Relaxed structures: P-3m1 La2O3(01-11) on I4/mmm Th2N2Te(101)

1 cell of La2O3(01-11) on 1 of Th2N2Te(101), with [2-1-10] along [010]; the film is strained by +4.4% and −1.5% in the plane and −2.5% along its normal. The learned potential PET-MAD placed the film on the substrate, for up to three pairs of terminations. DFT then relaxed up to 6 Å on each side of the interface, with the rest of the substrate held and the rest of the film rigid, and the same atoms of each slab alone.

The interface (14 La, 10 N, 21 O, 5 Te and 10 Th atoms), relaxed in r2SCAN+rVV10:
60
Lattice="4.0962 0 0 -2.0481 6.856 0 0 0 51.84" pbc="T T F"
Th -0.003 0.303 6.749
N 2.046 1.239 6.833
Te 0.002 4.671 7.809
N -0.002 1.004 8.796
Th 2.042 2.127 9.02
Th 2.045 6.23 10.514
N 2.047 0.517 10.765
Te 0 3.671 11.738
N 2.048 6.793 12.715
Th 2.048 1.025 13.056
Th 2.048 5.093 14.329
N 0 6.181 14.67
Te 0 2.447 15.647
N 2.048 5.569 16.624
Th 0 6.658 16.965
Th 2.048 3.869 18.238
N 0 4.958 18.579
Te 0 1.224 19.556
N 2.048 4.361 20.57
Th 0.001 5.517 20.815
Th 2.048 2.846 22.374
N -0.001 3.902 22.57
Te -0.001 0.227 23.283
N 2.047 3.759 24.729
Th 0 4.845 24.655
O 2.047 0.575 26.282
La 2.048 6.568 26.851
O -0.002 4.525 26.992
La 2.047 2.75 27.124
O -0.001 1.769 27.94
O 2.045 5.89 29.05
La -0.003 4.756 29.64
O 2.048 3.003 29.94
La -0.003 1.125 30.243
O 2.045 0.038 30.828
O -0.003 4.205 31.931
La 2.046 3.142 32.519
O -0.003 1.293 32.824
La -0.002 6.297 33.13
O 2.046 5.236 33.718
O 2.045 2.572 34.824
La -0.002 1.509 35.411
O -0.003 6.515 35.717
La 2.046 4.664 36.022
O -0.003 3.603 36.61
O -0.003 0.939 37.716
La -0.002 6.732 38.303
O 2.045 4.882 38.609
La -0.002 3.031 38.914
O 2.046 1.969 39.502
O -0.001 6.138 40.588
La 2.047 5.075 41.164
O -0.009 3.246 41.559
La 2.046 1.372 41.827
O -0.001 0.27 42.393
O 2.042 4.549 43.449
La -0.008 3.483 44.03
O 2.058 1.705 44.213
La 2.035 6.574 44.651
O -0.008 5.492 45.159

The slab of I4/mmm Th2N2Te(101) alone (10 N, 5 Te and 10 Th atoms), relaxed in r2SCAN+rVV10:
25
Lattice="4.0962 0 0 -2.0481 6.856 0 0 0 32" pbc="T T F"
Th -0.003 0.303 7.106
N 2.046 1.239 7.189
Te 0.002 4.671 8.165
N -0.002 1.004 9.152
Th 2.042 2.127 9.376
Th 2.045 6.23 10.87
N 2.047 0.517 11.122
Te 0 3.671 12.094
N 2.048 6.793 13.071
Th 2.048 1.025 13.412
Th 2.048 5.093 14.685
N 0 6.181 15.026
Te 0 2.447 16.003
N 2.048 5.569 16.98
Th 0 6.658 17.321
Th 2.048 3.869 18.594
N 0 4.958 18.935
Te 0 1.224 19.912
N 2.048 4.357 20.897
Th 0.001 5.5 21.174
Th 2.049 2.737 22.636
N 0 3.846 22.861
Te 0.001 0.126 23.79
N 2.049 3.612 24.817
Th 0.001 4.572 24.925

The strained slab of P-3m1 La2O3(01-11) alone (14 La and 21 O atoms), relaxed in r2SCAN+rVV10:
35
Lattice="4.0962 0 0 -2.0481 6.856 0 0 0 32" pbc="T T F"
O 1.997 1.048 6.519
La 1.959 6.838 7.054
O 0.211 4.862 7.47
La 1.994 3.066 7.655
O -0.039 2.016 8.253
O 2.085 6.256 9.31
La 0.029 5.154 9.89
O 2.018 3.283 10.146
La 0.019 1.449 10.54
O 2.069 0.388 11.137
O 0.011 4.525 12.222
La 2.059 3.463 12.809
O 0.01 1.613 13.114
La 0.011 6.617 13.42
O 2.059 5.556 14.008
O 2.059 2.892 15.114
La 0.011 1.829 15.701
O 0.01 6.836 16.006
La 2.059 4.984 16.312
O 0.011 3.923 16.9
O 0.011 1.259 18.006
La 2.059 0.196 18.593
O 2.058 5.202 18.899
La 0.011 3.351 19.204
O 2.059 2.289 19.792
O 0.013 6.458 20.878
La 2.06 5.395 21.454
O 0.005 3.566 21.849
La 2.059 1.692 22.117
O 0.012 0.59 22.683
O 2.055 4.869 23.739
La 0.005 3.804 24.32
O 2.071 2.025 24.503
La 0 0.038 24.941
O 0.005 5.813 25.449
